Relaxed structures from a DFT study of the fcc Cu(111) / 12 Cl atoms per nm² / fcc Cu(111) junction

They can include metastable forms and reference structures, such as a clean host or a free molecule. Learned potentials proposed many of the starting structures, and made any amorphous part.

The stack (Cl8Cu120), relaxed in r2SCAN under constraints:
128
Lattice="8.7585 0 0 -4.3793 7.5851 0 0 0 37" pbc="T T F"
Cu 2.92 0 6.5
Cu 7.299 0 6.5
Cu 0.73 1.264 6.5
Cu 5.109 1.264 6.5
Cu -1.46 2.528 6.5
Cu 2.92 2.528 6.5
Cu 0.73 3.793 6.5
Cu 5.109 3.793 6.5
Cu -1.46 5.057 6.5
Cu 2.92 5.057 6.5
Cu -3.649 6.321 6.5
Cu 0.73 6.321 6.5
Cu 1.46 0 8.564
Cu 5.839 0 8.564
Cu -0.73 1.264 8.564
Cu 3.649 1.264 8.564
Cu 1.46 2.528 8.564
Cu 5.839 2.528 8.564
Cu -0.73 3.793 8.564
Cu 3.649 3.793 8.564
Cu -2.92 5.057 8.564
Cu 1.46 5.057 8.564
Cu -0.73 6.321 8.564
Cu 3.649 6.321 8.564
Cu 0.007 0 10.644
Cu 4.387 0 10.644
Cu 2.198 1.264 10.611
Cu 6.577 1.264 10.611
Cu 0.008 2.529 10.611
Cu 4.388 2.529 10.611
Cu -2.182 3.793 10.644
Cu 2.197 3.793 10.644
Cu 0.008 5.056 10.611
Cu 4.388 5.056 10.611
Cu -2.181 6.321 10.611
Cu 2.198 6.321 10.611
Cu 2.918 0 12.689
Cu 7.297 0 12.688
Cu 0.751 1.277 12.688
Cu 5.13 1.277 12.688
Cu -1.439 2.516 12.688
Cu 2.941 2.516 12.688
Cu 0.728 3.793 12.689
Cu 5.108 3.793 12.688
Cu -1.439 5.069 12.688
Cu 2.941 5.069 12.688
Cu -3.628 6.309 12.688
Cu 0.751 6.309 12.688
Cu 1.491 0 14.722
Cu 5.87 0 14.722
Cu -0.731 1.282 14.722
Cu 3.648 1.282 14.722
Cu 1.458 2.511 14.722
Cu 5.838 2.511 14.722
Cu -0.699 3.793 14.722
Cu 3.681 3.793 14.722
Cu -2.921 5.074 14.722
Cu 1.458 5.074 14.722
Cu -0.731 6.304 14.722
Cu 3.648 6.304 14.722
Cl 0.013 0 16.563
Cl 4.393 0 16.563
Cl -2.176 3.793 16.563
Cl 2.203 3.793 16.563
Cl -0.017 2.534 19.375
Cl 4.363 2.534 19.375
Cl -2.206 6.326 19.375
Cl 2.173 6.326 19.375
Cu 2.918 0.023 21.215
Cu 7.297 0.023 21.215
Cu 0.728 1.253 21.215
Cu 5.107 1.253 21.215
Cu 2.885 2.534 21.216
Cu 7.265 2.534 21.216
Cu 0.728 3.816 21.215
Cu 5.108 3.816 21.215
Cu -1.461 5.046 21.215
Cu 2.918 5.045 21.215
Cu 0.696 6.327 21.216
Cu 5.075 6.327 21.216
Cu 1.436 0.018 23.249
Cu 5.815 0.018 23.249
Cu 3.625 1.258 23.249
Cu 8.005 1.258 23.249
Cu 1.459 2.534 23.249
Cu 5.838 2.535 23.249
Cu -0.754 3.811 23.249
Cu 3.625 3.811 23.249
Cu 1.436 5.05 23.249
Cu 5.815 5.05 23.249
Cu -0.731 6.327 23.249
Cu 3.648 6.327 23.249
Cu 4.368 0.006 25.326
Cu 8.747 0.006 25.326
Cu 2.178 1.271 25.326
Cu 6.558 1.271 25.326
Cu -0.01 2.535 25.293
Cu 4.369 2.535 25.293
Cu 2.178 3.798 25.326
Cu 6.558 3.798 25.326
Cu -0.011 5.064 25.326
Cu 4.368 5.064 25.326
Cu -2.2 6.327 25.293
Cu 2.18 6.327 25.293
Cu 2.917 0.006 27.373
Cu 7.296 0.006 27.373
Cu 0.727 1.271 27.373
Cu 5.106 1.271 27.373
Cu -1.462 2.535 27.373
Cu 2.917 2.535 27.373
Cu 0.727 3.799 27.373
Cu 5.106 3.799 27.373
Cu -1.462 5.063 27.373
Cu 2.917 5.063 27.373
Cu -3.652 6.327 27.373
Cu 0.727 6.327 27.373
Cu 1.457 0.006 29.437
Cu 5.836 0.006 29.437
Cu -0.733 1.271 29.437
Cu 3.647 1.271 29.437
Cu 1.457 2.535 29.437
Cu 5.836 2.535 29.437
Cu -0.733 3.799 29.437
Cu 3.647 3.799 29.437
Cu -2.922 5.063 29.437
Cu 1.457 5.063 29.437
Cu -0.733 6.327 29.437
Cu 3.647 6.327 29.437

The stack (Cl8Cu120), relaxed in r2SCAN under constraints:
128
Lattice="8.7585 0 0 -4.3793 7.5851 0 0 0 37" pbc="T T F"
Cu 2.92 0 6.5
Cu 7.299 0 6.5
Cu 0.73 1.264 6.5
Cu 5.109 1.264 6.5
Cu -1.46 2.528 6.5
Cu 2.92 2.528 6.5
Cu 0.73 3.793 6.5
Cu 5.109 3.793 6.5
Cu -1.46 5.057 6.5
Cu 2.92 5.057 6.5
Cu -3.649 6.321 6.5
Cu 0.73 6.321 6.5
Cu 1.46 0 8.564
Cu 5.839 0 8.564
Cu -0.73 1.264 8.564
Cu 3.649 1.264 8.564
Cu 1.46 2.528 8.564
Cu 5.839 2.528 8.564
Cu -0.73 3.793 8.564
Cu 3.649 3.793 8.564
Cu -2.92 5.057 8.564
Cu 1.46 5.057 8.564
Cu -0.73 6.321 8.564
Cu 3.649 6.321 8.564
Cu 0.01 0.002 10.644
Cu 4.389 0.001 10.645
Cu 2.201 1.265 10.611
Cu 6.58 1.265 10.612
Cu 0.011 2.531 10.612
Cu 4.39 2.53 10.612
Cu -2.18 3.794 10.644
Cu 2.2 3.794 10.645
Cu 0.011 5.058 10.612
Cu 4.39 5.057 10.612
Cu -2.179 6.323 10.611
Cu 2.201 6.323 10.612
Cu 2.924 0.003 12.689
Cu 7.304 0.003 12.69
Cu 0.757 1.28 12.689
Cu 5.137 1.28 12.69
Cu -1.432 2.519 12.689
Cu 2.947 2.519 12.689
Cu 0.735 3.796 12.69
Cu 5.114 3.795 12.69
Cu -1.433 5.073 12.689
Cu 2.947 5.072 12.69
Cu -3.622 6.312 12.689
Cu 0.758 6.311 12.689
Cu 1.502 0.005 14.722
Cu 5.881 0.005 14.723
Cu -0.72 1.286 14.724
Cu 3.659 1.286 14.724
Cu 1.47 2.517 14.724
Cu 5.849 2.517 14.724
Cu -0.688 3.797 14.722
Cu 3.692 3.797 14.723
Cu -2.91 5.079 14.724
Cu 1.469 5.078 14.725
Cu -0.72 6.309 14.724
Cu 3.659 6.309 14.725
Cl 0.034 0.01 16.566
Cl 4.414 0.01 16.565
Cl -2.156 3.802 16.566
Cl 2.224 3.803 16.566
Cl 2.744 1.565 19.503
Cl 7.123 1.564 19.504
Cl 0.554 5.357 19.503
Cl 4.934 5.357 19.503
Cu 3.499 0.288 21.345
Cu 7.878 0.288 21.345
Cu 1.276 1.569 21.346
Cu 5.656 1.57 21.346
Cu 3.498 2.85 21.345
Cu -0.881 2.85 21.345
Cu 1.309 4.081 21.345
Cu 5.688 4.081 21.345
Cu -0.913 5.362 21.346
Cu 3.466 5.362 21.346
Cu -3.071 6.642 21.345
Cu 1.309 6.643 21.345
Cu 2.021 0.294 23.379
Cu 6.4 0.294 23.38
Cu -0.146 1.571 23.379
Cu 4.233 1.571 23.379
Cu 2.021 2.848 23.379
Cu 6.4 2.848 23.38
Cu -0.169 4.087 23.38
Cu 4.21 4.087 23.38
Cu -2.336 5.364 23.379
Cu 2.043 5.364 23.379
Cu -0.169 6.64 23.379
Cu 4.211 6.64 23.38
Cu 2.768 1.573 25.424
Cu 7.147 1.573 25.425
Cu 0.578 5.365 25.424
Cu 4.957 5.365 25.424
Cu 0.577 0.309 25.457
Cu 4.957 0.309 25.457
Cu 0.577 2.837 25.457
Cu 4.956 2.836 25.457
Cu -1.612 4.102 25.457
Cu 2.767 4.102 25.457
Cu -1.612 6.629 25.457
Cu 2.767 6.629 25.457
Cu 3.508 0.31 27.504
Cu 7.887 0.31 27.504
Cu 1.318 1.575 27.504
Cu 5.697 1.575 27.504
Cu -0.872 2.839 27.504
Cu 3.508 2.839 27.504
Cu 1.318 4.103 27.504
Cu 5.697 4.103 27.504
Cu -0.872 5.367 27.504
Cu 3.508 5.367 27.504
Cu -3.061 6.631 27.504
Cu 1.318 6.631 27.504
Cu 2.048 0.31 29.569
Cu 6.427 0.31 29.569
Cu -0.142 1.575 29.569
Cu 4.238 1.575 29.569
Cu 2.048 2.839 29.569
Cu 6.427 2.839 29.569
Cu -0.142 4.103 29.569
Cu 4.238 4.103 29.569
Cu -2.331 5.367 29.569
Cu 2.048 5.367 29.569
Cu -0.142 6.631 29.569
Cu 4.238 6.631 29.569

The stack (Cl8Cu120), relaxed in r2SCAN under constraints:
128
Lattice="8.7585 0 0 -4.3793 7.5851 0 0 0 37" pbc="T T F"
Cu 2.92 0 6.5
Cu 7.299 0 6.5
Cu 0.73 1.264 6.5
Cu 5.109 1.264 6.5
Cu -1.46 2.528 6.5
Cu 2.92 2.528 6.5
Cu 0.73 3.793 6.5
Cu 5.109 3.793 6.5
Cu -1.46 5.057 6.5
Cu 2.92 5.057 6.5
Cu -3.649 6.321 6.5
Cu 0.73 6.321 6.5
Cu 1.46 0 8.564
Cu 5.839 0 8.564
Cu -0.73 1.264 8.564
Cu 3.649 1.264 8.564
Cu 1.46 2.528 8.564
Cu 5.839 2.528 8.564
Cu -0.73 3.793 8.564
Cu 3.649 3.793 8.564
Cu -2.92 5.057 8.564
Cu 1.46 5.057 8.564
Cu -0.73 6.321 8.564
Cu 3.649 6.321 8.564
Cu 0.003 0.003 10.633
Cu 2.192 1.265 10.614
Cu 6.576 1.258 10.618
Cu 0.012 2.526 10.618
Cu 4.386 2.531 10.614
Cu -2.187 3.796 10.633
Cu 2.198 3.789 10.634
Cu 0.003 5.057 10.614
Cu 4.386 5.051 10.618
Cu -2.178 6.319 10.618
Cu 2.197 6.323 10.614
Cu 0.008 7.581 10.634
Cu 0.745 1.268 12.715
Cu 5.125 1.269 12.678
Cu -1.445 2.523 12.656
Cu 2.937 2.517 12.69
Cu 0.733 3.79 12.678
Cu 5.114 3.79 12.715
Cu -1.445 5.06 12.715
Cu 2.936 5.062 12.678
Cu -3.635 6.315 12.656
Cu 0.747 6.31 12.689
Cu -1.456 7.583 12.678
Cu 2.924 7.583 12.715
Cu 1.47 0.01 14.719
Cu -0.725 1.269 14.734
Cu 3.658 1.264 14.716
Cu 1.465 2.497 14.731
Cu 5.834 2.532 14.72
Cu -0.72 3.803 14.719
Cu 3.687 3.779 14.73
Cu -2.914 5.061 14.734
Cu 1.468 5.056 14.716
Cu -0.724 6.289 14.731
Cu 3.645 6.325 14.72
Cu 1.497 7.571 14.73
Cl -1.473 2.563 16.575
Cl 2.211 3.764 16.561
Cl -3.662 6.355 16.575
Cl 0.021 7.557 16.561
Cl 0.631 2.028 19.528
Cl 4.99 2.062 19.525
Cl -1.559 5.821 19.528
Cl 2.801 5.854 19.525
Cu 1.367 0.76 21.369
Cu 5.743 0.765 21.364
Cu -0.855 2.043 21.366
Cu 3.522 2.044 21.367
Cu 1.366 3.324 21.366
Cu 5.745 3.326 21.367
Cu -0.822 4.553 21.369
Cu 3.554 4.557 21.364
Cu -3.045 5.835 21.366
Cu 1.333 5.837 21.367
Cu -0.824 7.116 21.366
Cu 3.555 7.119 21.367
Cu -0.116 0.767 23.402
Cu 4.263 0.767 23.399
Cu 2.096 2.043 23.402
Cu 6.475 2.044 23.399
Cu -0.116 3.319 23.401
Cu 4.262 3.321 23.4
Cu -2.306 4.559 23.402
Cu 2.073 4.559 23.4
Cu -0.093 5.836 23.402
Cu 4.286 5.836 23.399
Cu -2.305 7.112 23.401
Cu 2.073 7.113 23.4
Cu 0.627 2.043 25.446
Cu 5.006 2.043 25.444
Cu -1.563 5.836 25.446
Cu 2.816 5.836 25.445
Cu 2.815 0.779 25.478
Cu 7.194 0.78 25.478
Cu -1.564 3.307 25.478
Cu 2.815 3.307 25.478
Cu 0.626 4.572 25.478
Cu 5.004 4.572 25.478
Cu -3.754 7.099 25.478
Cu 0.625 7.1 25.478
Cu 1.362 0.779 27.525
Cu 5.742 0.779 27.525
Cu -0.827 2.043 27.525
Cu 3.552 2.043 27.525
Cu 1.362 3.307 27.525
Cu 5.742 3.307 27.525
Cu -0.827 4.571 27.525
Cu 3.552 4.571 27.525
Cu -3.017 5.836 27.525
Cu 1.362 5.836 27.525
Cu -0.827 7.1 27.525
Cu 3.552 7.1 27.525
Cu -0.097 0.779 29.589
Cu 4.282 0.779 29.589
Cu 2.092 2.043 29.589
Cu 6.472 2.043 29.589
Cu -0.097 3.307 29.589
Cu 4.282 3.307 29.589
Cu -2.287 4.571 29.589
Cu 2.092 4.571 29.589
Cu -0.097 5.836 29.589
Cu 4.282 5.836 29.589
Cu -2.287 7.1 29.589
Cu 2.092 7.1 29.589

The stack (Cl8Cu120), relaxed in r2SCAN under constraints:
128
Lattice="8.7585 0 0 -4.3793 7.5851 0 0 0 37" pbc="T T F"
Cu 2.92 0 6.5
Cu 7.299 0 6.5
Cu 0.73 1.264 6.5
Cu 5.109 1.264 6.5
Cu -1.46 2.528 6.5
Cu 2.92 2.528 6.5
Cu 0.73 3.793 6.5
Cu 5.109 3.793 6.5
Cu -1.46 5.057 6.5
Cu 2.92 5.057 6.5
Cu -3.649 6.321 6.5
Cu 0.73 6.321 6.5
Cu 1.46 0 8.564
Cu 5.839 0 8.564
Cu -0.73 1.264 8.564
Cu 3.649 1.264 8.564
Cu 1.46 2.528 8.564
Cu 5.839 2.528 8.564
Cu -0.73 3.793 8.564
Cu 3.649 3.793 8.564
Cu -2.92 5.057 8.564
Cu 1.46 5.057 8.564
Cu -0.73 6.321 8.564
Cu 3.649 6.321 8.564
Cu 0.009 0 10.614
Cu 4.388 0 10.613
Cu 2.192 1.266 10.632
Cu 6.572 1.265 10.632
Cu 0.009 2.531 10.613
Cu 4.388 2.531 10.614
Cu -2.189 3.792 10.617
Cu 2.191 3.792 10.618
Cu 0.012 5.058 10.632
Cu 4.391 5.058 10.632
Cu -2.188 6.324 10.617
Cu 2.191 6.324 10.618
Cu 0.73 1.267 12.689
Cu 5.109 1.266 12.689
Cu -1.446 2.537 12.676
Cu 2.934 2.537 12.678
Cu 0.743 3.79 12.715
Cu 5.122 3.79 12.715
Cu -1.454 5.059 12.654
Cu 2.925 5.059 12.657
Cu -3.637 6.328 12.715
Cu 0.743 6.328 12.715
Cu -1.446 7.581 12.676
Cu 2.934 7.581 12.678
Cu -0.718 1.268 14.715
Cu 3.662 1.267 14.714
Cu 1.445 2.548 14.73
Cu 5.824 2.548 14.73
Cu -0.709 3.79 14.716
Cu 3.669 3.791 14.72
Cu -2.906 5.06 14.732
Cu 1.475 5.06 14.736
Cu -0.71 6.33 14.716
Cu 3.669 6.33 14.719
Cu -2.935 7.573 14.73
Cu 1.445 7.572 14.731
Cl 2.192 1.268 16.561
Cl 6.564 1.274 16.563
Cl -1.427 5.06 16.569
Cl 2.953 5.065 16.581
Cl 6.217 0.142 20.091
Cl 1.122 1.375 20.077
Cl 4.032 3.937 20.087
Cl -1.054 5.165 20.084
Cu 0.387 0.122 21.933
Cu 4.739 0.147 21.922
Cu 2.589 1.393 21.931
Cu 6.96 1.427 21.92
Cu 0.391 2.658 21.92
Cu 4.769 2.66 21.936
Cu -1.803 3.915 21.935
Cu 2.551 3.938 21.92
Cu 0.402 5.185 21.935
Cu 4.77 5.219 21.92
Cu -1.799 6.45 21.921
Cu 2.579 6.452 21.938
Cu 3.312 0.136 23.937
Cu -1.078 2.658 23.937
Cu 1.123 3.928 23.937
Cu -3.268 6.451 23.937
Cu 7.693 0.136 23.974
Cu 1.113 1.403 23.996
Cu 5.49 1.409 23.962
Cu 3.301 2.657 23.974
Cu 5.503 3.928 23.974
Cu -1.076 5.196 23.998
Cu 3.3 5.201 23.962
Cu 1.112 6.45 23.976
Cu 1.855 0.132 26.019
Cu 6.229 0.139 26.018
Cu -0.343 1.402 26.034
Cu 4.041 1.397 26.038
Cu 1.851 2.669 26.033
Cu 6.235 2.663 26.038
Cu -0.334 3.924 26.019
Cu 4.039 3.932 26.018
Cu -2.533 5.194 26.034
Cu 1.851 5.19 26.038
Cu -0.339 6.462 26.034
Cu 4.045 6.455 26.038
Cu 0.4 0.137 28.087
Cu 4.779 0.137 28.087
Cu 2.589 1.401 28.087
Cu 6.969 1.401 28.087
Cu 0.4 2.665 28.087
Cu 4.779 2.665 28.087
Cu -1.79 3.929 28.087
Cu 2.589 3.929 28.087
Cu 0.4 5.193 28.087
Cu 4.779 5.193 28.087
Cu -1.79 6.458 28.087
Cu 2.589 6.458 28.087
Cu 3.319 0.137 30.152
Cu 7.699 0.137 30.152
Cu 1.13 1.401 30.152
Cu 5.509 1.401 30.152
Cu -1.06 2.665 30.152
Cu 3.319 2.665 30.152
Cu 1.13 3.929 30.152
Cu 5.509 3.929 30.152
Cu -1.06 5.193 30.152
Cu 3.319 5.193 30.152
Cu -3.25 6.458 30.152
Cu 1.13 6.458 30.152

The stack (Cl8Cu120), relaxed in r2SCAN under constraints:
128
Lattice="8.7585 0 0 -4.3793 7.5851 0 0 0 37" pbc="T T F"
Cu 2.92 0 6.5
Cu 7.299 0 6.5
Cu 0.73 1.264 6.5
Cu 5.109 1.264 6.5
Cu -1.46 2.528 6.5
Cu 2.92 2.528 6.5
Cu 0.73 3.793 6.5
Cu 5.109 3.793 6.5
Cu -1.46 5.057 6.5
Cu 2.92 5.057 6.5
Cu -3.649 6.321 6.5
Cu 0.73 6.321 6.5
Cu 1.46 0 8.564
Cu 5.839 0 8.564
Cu -0.73 1.264 8.564
Cu 3.649 1.264 8.564
Cu 1.46 2.528 8.564
Cu 5.839 2.528 8.564
Cu -0.73 3.793 8.564
Cu 3.649 3.793 8.564
Cu -2.92 5.057 8.564
Cu 1.46 5.057 8.564
Cu -0.73 6.321 8.564
Cu 3.649 6.321 8.564
Cu 0.003 0.002 10.616
Cu 4.382 0.002 10.616
Cu 2.208 1.265 10.625
Cu 6.587 1.265 10.625
Cu 0.002 2.528 10.616
Cu 4.382 2.528 10.616
Cu -2.179 3.795 10.626
Cu 2.2 3.795 10.626
Cu 0.009 5.057 10.617
Cu 4.388 5.057 10.617
Cu -2.179 6.32 10.625
Cu 2.2 6.32 10.625
Cu 0.752 1.266 12.657
Cu 5.131 1.266 12.657
Cu -1.444 2.535 12.72
Cu 2.935 2.535 12.721
Cu 0.745 3.788 12.681
Cu 5.124 3.788 12.681
Cu -1.429 5.058 12.693
Cu 2.95 5.058 12.693
Cu -3.635 6.328 12.68
Cu 0.745 6.328 12.68
Cu -1.444 7.582 12.719
Cu 2.935 7.582 12.719
Cu 2.203 1.267 14.742
Cu 6.582 1.267 14.742
Cu 0.009 2.537 14.727
Cu 4.388 2.537 14.727
Cu -2.145 3.778 14.739
Cu 2.235 3.778 14.739
Cu 0.019 5.059 14.723
Cu 4.398 5.059 14.723
Cu -2.144 6.342 14.737
Cu 2.235 6.342 14.737
Cu -4.37 7.581 14.725
Cu 0.009 7.581 14.725
Cl 0.713 1.262 16.584
Cl 5.093 1.262 16.584
Cl -2.868 5.068 16.565
Cl 1.512 5.068 16.565
Cl 0.357 3.462 19.572
Cl 4.736 3.462 19.572
Cl -1.804 7.26 19.559
Cl 2.576 7.26 19.559
Cu 3.311 0.954 21.405
Cu 7.69 0.954 21.405
Cu 1.12 2.184 21.408
Cu 5.499 2.184 21.408
Cu -1.105 3.466 21.412
Cu 3.275 3.466 21.412
Cu 1.119 4.747 21.407
Cu 5.499 4.747 21.407
Cu -1.069 5.978 21.404
Cu 3.311 5.978 21.404
Cu -3.288 7.258 21.402
Cu 1.091 7.258 21.402
Cu 1.831 0.95 23.439
Cu 6.21 0.95 23.439
Cu -0.36 2.19 23.442
Cu 4.019 2.189 23.442
Cu 1.852 3.467 23.442
Cu 6.231 3.467 23.442
Cu -0.36 4.744 23.442
Cu 4.02 4.744 23.442
Cu -2.548 5.983 23.439
Cu 1.831 5.983 23.439
Cu -0.335 7.259 23.438
Cu 4.044 7.259 23.438
Cu 0.386 0.938 25.518
Cu 4.765 0.938 25.518
Cu 2.575 2.204 25.518
Cu 6.954 2.204 25.518
Cu 0.386 3.468 25.486
Cu 4.765 3.468 25.486
Cu -1.805 4.732 25.518
Cu 2.575 4.732 25.518
Cu 0.386 5.997 25.518
Cu 4.765 5.997 25.517
Cu -1.803 7.26 25.484
Cu 2.577 7.26 25.484
Cu 3.315 0.94 27.565
Cu 7.694 0.94 27.565
Cu 1.125 2.204 27.565
Cu 5.504 2.204 27.565
Cu -1.065 3.469 27.565
Cu 3.315 3.469 27.565
Cu 1.125 4.733 27.565
Cu 5.504 4.733 27.565
Cu -1.065 5.997 27.565
Cu 3.315 5.997 27.565
Cu -3.254 7.261 27.565
Cu 1.125 7.261 27.565
Cu 1.855 0.94 29.629
Cu 6.234 0.94 29.629
Cu -0.335 2.204 29.629
Cu 4.044 2.204 29.629
Cu 1.855 3.469 29.629
Cu 6.234 3.469 29.629
Cu -0.335 4.733 29.629
Cu 4.044 4.733 29.629
Cu -2.524 5.997 29.629
Cu 1.855 5.997 29.629
Cu -0.335 7.261 29.629
Cu 4.044 7.261 29.629

The stack (Cl8Cu120), relaxed in r2SCAN under constraints:
128
Lattice="8.7585 0 0 -4.3793 7.5851 0 0 0 37" pbc="T T F"
Cu 2.92 0 6.5
Cu 7.299 0 6.5
Cu 0.73 1.264 6.5
Cu 5.109 1.264 6.5
Cu -1.46 2.528 6.5
Cu 2.92 2.528 6.5
Cu 0.73 3.793 6.5
Cu 5.109 3.793 6.5
Cu -1.46 5.057 6.5
Cu 2.92 5.057 6.5
Cu -3.649 6.321 6.5
Cu 0.73 6.321 6.5
Cu 1.46 0 8.564
Cu 5.839 0 8.564
Cu -0.73 1.264 8.564
Cu 3.649 1.264 8.564
Cu 1.46 2.528 8.564
Cu 5.839 2.528 8.564
Cu -0.73 3.793 8.564
Cu 3.649 3.793 8.564
Cu -2.92 5.057 8.564
Cu 1.46 5.057 8.564
Cu -0.73 6.321 8.564
Cu 3.649 6.321 8.564
Cu 2.19 1.264 10.631
Cu 6.57 1.264 10.632
Cu 0.006 2.529 10.613
Cu 4.386 2.529 10.613
Cu 2.188 3.79 10.617
Cu 6.568 3.79 10.617
Cu 0.008 5.056 10.632
Cu 4.388 5.056 10.632
Cu -2.191 6.322 10.617
Cu 2.188 6.322 10.617
Cu -4.373 7.583 10.613
Cu 0.006 7.583 10.613
Cu 0.724 1.263 12.687
Cu 5.103 1.263 12.687
Cu -1.451 2.534 12.677
Cu 2.928 2.534 12.677
Cu 0.737 3.787 12.715
Cu 5.116 3.787 12.714
Cu -1.46 5.056 12.655
Cu 2.919 5.056 12.655
Cu -3.642 6.324 12.713
Cu 0.737 6.325 12.713
Cu -1.451 7.578 12.675
Cu 2.928 7.578 12.675
Cu -0.727 1.263 14.712
Cu 3.652 1.263 14.712
Cu 1.436 2.543 14.729
Cu 5.815 2.544 14.728
Cu -0.718 3.785 14.718
Cu 3.661 3.785 14.718
Cu -2.912 5.054 14.733
Cu 1.468 5.054 14.733
Cu -0.717 6.325 14.715
Cu 3.662 6.325 14.715
Cu -2.944 7.566 14.726
Cu 1.435 7.566 14.726
Cl 2.159 1.247 16.555
Cl 6.537 1.248 16.555
Cl -1.423 5.065 16.576
Cl 2.956 5.065 16.576
Cl -1.305 2.925 19.547
Cl 3.076 2.925 19.547
Cl -3.519 6.709 19.528
Cl 0.858 6.709 19.527
Cu 0.131 0.394 21.388
Cu 4.51 0.394 21.388
Cu 2.321 1.651 21.392
Cu 6.701 1.65 21.393
Cu 0.144 2.919 21.394
Cu 4.524 2.919 21.394
Cu -2.058 4.189 21.394
Cu 2.321 4.188 21.394
Cu 0.131 5.444 21.389
Cu 4.51 5.444 21.389
Cu -2.049 6.712 21.385
Cu 2.33 6.712 21.385
Cu 3.05 0.389 23.411
Cu 7.429 0.389 23.411
Cu 0.86 1.655 23.412
Cu 5.239 1.654 23.412
Cu 0.86 4.183 23.413
Cu 5.239 4.183 23.413
Cu -1.33 5.449 23.411
Cu 3.05 5.449 23.412
Cu -1.331 2.919 23.458
Cu 3.048 2.919 23.458
Cu -3.519 6.711 23.453
Cu 0.86 6.711 23.454
Cu 1.594 0.392 25.491
Cu 5.974 0.392 25.491
Cu -0.595 1.652 25.491
Cu 3.784 1.652 25.491
Cu 1.588 2.918 25.493
Cu 5.967 2.918 25.493
Cu -0.596 4.185 25.492
Cu 3.784 4.185 25.492
Cu -2.785 5.445 25.491
Cu 1.595 5.445 25.491
Cu -0.601 6.711 25.492
Cu 3.778 6.711 25.492
Cu 0.138 0.39 27.548
Cu 4.517 0.39 27.548
Cu 2.328 1.654 27.548
Cu 6.707 1.654 27.548
Cu 0.138 2.918 27.548
Cu 4.517 2.918 27.548
Cu -2.052 4.182 27.548
Cu 2.328 4.182 27.548
Cu 0.138 5.446 27.548
Cu 4.517 5.446 27.548
Cu -2.052 6.711 27.548
Cu 2.328 6.711 27.548
Cu 3.057 0.39 29.613
Cu 7.437 0.39 29.613
Cu 0.868 1.654 29.613
Cu 5.247 1.654 29.613
Cu -1.322 2.918 29.613
Cu 3.057 2.918 29.613
Cu 0.868 4.182 29.613
Cu 5.247 4.182 29.613
Cu -1.322 5.446 29.613
Cu 3.057 5.446 29.613
Cu -3.512 6.711 29.613
Cu 0.868 6.711 29.613

The stack (Cl8Cu120), relaxed in r2SCAN under constraints:
128
Lattice="8.7585 0 0 -4.3793 7.5851 0 0 0 37" pbc="T T F"
Cu 2.92 0 6.5
Cu 7.299 0 6.5
Cu 0.73 1.264 6.5
Cu 5.109 1.264 6.5
Cu -1.46 2.528 6.5
Cu 2.92 2.528 6.5
Cu 0.73 3.793 6.5
Cu 5.109 3.793 6.5
Cu -1.46 5.057 6.5
Cu 2.92 5.057 6.5
Cu -3.649 6.321 6.5
Cu 0.73 6.321 6.5
Cu 1.46 0 8.564
Cu 5.839 0 8.564
Cu -0.73 1.264 8.564
Cu 3.649 1.264 8.564
Cu 1.46 2.528 8.564
Cu 5.839 2.528 8.564
Cu -0.73 3.793 8.564
Cu 3.649 3.793 8.564
Cu -2.92 5.057 8.564
Cu 1.46 5.057 8.564
Cu -0.73 6.321 8.564
Cu 3.649 6.321 8.564
Cu 2.196 1.26 10.644
Cu 6.575 1.262 10.643
Cu 0.008 2.525 10.611
Cu 4.386 2.525 10.611
Cu -2.182 3.79 10.611
Cu 2.197 3.79 10.611
Cu 0.006 5.053 10.644
Cu 4.385 5.054 10.644
Cu -2.182 6.317 10.612
Cu 2.197 6.318 10.61
Cu -4.372 7.583 10.611
Cu 0.007 7.582 10.611
Cu 0.727 1.258 12.689
Cu 5.105 1.258 12.688
Cu -1.441 2.535 12.688
Cu 2.938 2.533 12.689
Cu 0.749 3.774 12.69
Cu 5.128 3.774 12.686
Cu -1.463 5.05 12.689
Cu 2.915 5.051 12.688
Cu -3.63 6.328 12.689
Cu 0.748 6.326 12.688
Cu -1.44 7.566 12.69
Cu 2.938 7.567 12.686
Cu -0.7 1.256 14.72
Cu 3.677 1.254 14.724
Cu 1.455 2.535 14.725
Cu 5.835 2.536 14.72
Cu -0.734 3.767 14.726
Cu 3.644 3.764 14.718
Cu -2.891 5.048 14.719
Cu 1.488 5.047 14.725
Cu -0.734 6.327 14.726
Cu 3.646 6.329 14.72
Cu -2.923 7.56 14.726
Cu 1.454 7.556 14.718
Cl 6.578 1.237 16.554
Cl 2.202 1.256 16.571
Cl 0.016 5.048 16.572
Cl 4.386 5.03 16.555
Cl 4.69 0.14 19.591
Cl -1.158 2.728 19.613
Cl 2.5 3.932 19.591
Cl -3.348 6.52 19.613
Cu 1.767 0.199 21.443
Cu 6.154 0.163 21.447
Cu 3.956 1.428 21.436
Cu 6.113 2.709 21.439
Cu -0.423 3.992 21.442
Cu 3.964 3.955 21.447
Cu 1.766 5.22 21.436
Cu 3.924 6.501 21.439
Cu -0.427 1.43 21.456
Cu 1.761 2.685 21.451
Cu -2.616 5.222 21.456
Cu -0.428 6.478 21.451
Cu 0.295 0.174 23.481
Cu 4.677 0.169 23.513
Cu 2.487 1.425 23.455
Cu 6.864 1.422 23.492
Cu 0.309 2.694 23.493
Cu 4.686 2.695 23.454
Cu -1.895 3.967 23.481
Cu 2.487 3.962 23.513
Cu 0.297 5.217 23.455
Cu 4.675 5.215 23.492
Cu -1.881 6.486 23.493
Cu 2.496 6.487 23.454
Cu -1.154 2.692 25.536
Cu 3.231 2.685 25.536
Cu -3.344 6.484 25.536
Cu 1.041 6.478 25.536
Cu 3.222 0.162 25.552
Cu 7.606 0.157 25.555
Cu 1.041 1.423 25.556
Cu 5.416 1.43 25.551
Cu 5.416 3.95 25.555
Cu 1.032 3.954 25.552
Cu -1.148 5.215 25.556
Cu 3.226 5.222 25.551
Cu 1.777 0.155 27.605
Cu 6.156 0.155 27.605
Cu -0.413 1.42 27.605
Cu 3.967 1.42 27.605
Cu 1.777 2.684 27.605
Cu 6.156 2.684 27.605
Cu -0.413 3.948 27.605
Cu 3.967 3.948 27.605
Cu -2.602 5.212 27.605
Cu 1.777 5.212 27.605
Cu -0.413 6.476 27.605
Cu 3.967 6.476 27.605
Cu 0.317 0.155 29.669
Cu 4.696 0.155 29.669
Cu 2.507 1.42 29.669
Cu 6.886 1.42 29.669
Cu 0.317 2.684 29.669
Cu 4.696 2.684 29.669
Cu -1.872 3.948 29.669
Cu 2.507 3.948 29.669
Cu 0.317 5.212 29.669
Cu 4.696 5.212 29.669
Cu -1.872 6.476 29.669
Cu 2.507 6.476 29.669
